Relaxed surfaces of Si2As5Cd6I5 (C2)

Miller indices refer to the conventional cell with roughly a = 12.8 Å, b = 6.0 Å, c = 13.8 Å, beta = 90.2°. A slab's termination, or an adsorbate's site, needn't be the most stable one. Unless it was free, the lattice is the bulk crystal's, which may come from another functional.

A (001) slab (10 As, 12 Cd, 10 I and 4 Si atoms), relaxed in r2SCAN+rVV10:
36
Lattice="6.0427 0 0 0 12.894 0 0 0 28.2961" pbc="T T F"
I 2.904 0.152 7.063
I 2.684 9.194 8.437
I 5.761 2.945 8.536
Cd 1.621 0.972 9.257
I 2.665 5.163 9.833
I 5.687 11.704 9.827
Cd 4.16 7.524 10.019
Cd 4.56 3.119 11.046
Cd 1.501 9.863 10.969
As 2.786 1.328 11.589
As 5.99 7.892 11.717
Cd 1.514 5.893 12.427
Cd 4.55 12.446 12.396
As 0.111 3.756 13.038
As 3.179 10.228 12.986
Si 1.659 1.97 13.511
Si 4.694 8.436 13.578
As 3.449 6.446 14.135
As 0.428 0.001 14.161
Si 1.673 10.905 14.718
Si 4.681 4.477 14.785
As 3.132 2.691 15.258
As 0.157 9.113 15.31
Cd 4.535 0.554 15.87
Cd 1.528 6.895 15.9
As 2.969 11.449 16.579
As 5.807 5.119 16.707
Cd 1.539 3.328 17.25
Cd 4.522 9.478 17.327
Cd 1.138 11.817 18.278
I 5.687 1.284 18.463
I 2.665 7.637 18.469
Cd 4.642 5.475 19.039
I 2.74 3.502 19.76
I 5.705 10.147 19.859
I 5.925 6.295 21.233

A (001) slab (5 As, 6 Cd, 5 I and 2 Si atoms), relaxed in r2SCAN+rVV10 with the first 8 atoms held:
18
Lattice="6.0427 0 0 -3.0214 6.447 0 0 0 26.9393" pbc="T T F"
As 0.13 3.793 11.684
Si 1.64 1.975 12.171
As 0.409 0 12.791
Si -1.382 4.472 13.411
As 3.151 2.654 13.898
Cd 4.524 0.47 14.527
As -0.188 5.069 15.314
Cd 1.501 3.193 15.863
I -0.447 2.766 7.015
I 2.597 5.16 8.364
Cd 1.067 1.093 8.59
Cd -1.517 3.346 9.706
As 2.901 1.407 10.278
Cd 1.515 5.939 11.106
I -0.275 1.177 16.978
Cd -1.381 5.481 17.672
I 2.801 3.491 18.283
I 0.026 6.203 19.804

A (20-1) slab (10 As, 12 Cd, 10 I and 4 Si atoms), relaxed in r2SCAN+rVV10 with the first 13 atoms held:
36
Lattice="6.0427 0 0 3.0214 15.0782 0 0 0 25.6948" pbc="T T F"
I 2.712 6.528 10.939
I 2.674 10.646 11.525
Cd 7.545 13.295 11.805
As 0.409 0 12.04
Cd 4.524 1.783 12.274
I 5.695 4.432 12.555
I 5.734 8.55 13.14
Cd 4.523 11.014 13.804
As 6.173 13.035 14.063
Si 4.661 14.89 14.101
As 2.833 1.798 14.282
Cd 1.463 3.946 14.736
I 2.981 6.298 15.015
I 2.789 11.407 6.964
As 5.866 4.257 8.049
As 0.367 0.628 8.086
Cd 7.809 13.715 8.225
I 5.914 8.793 8.656
Si 4.984 2.322 8.825
Cd 4.75 6.275 9.144
Cd 4.391 11.099 9.292
As 5.852 13.221 9.764
Si 1.655 0.123 10.029
As 3.067 2.076 10.086
Cd 1.412 4.13 10.171
Cd 7.398 8.57 15.503
As 2.803 10.754 15.708
As 3.077 14.685 15.9
Si 7.658 12.756 15.963
Cd 4.436 1.643 16.371
I 5.807 4.038 16.934
Cd 4.907 10.935 17.262
Cd 5.018 14.423 17.638
I 5.637 8.18 17.663
As 6.734 12.583 18.093
I 2.898 1.76 18.782
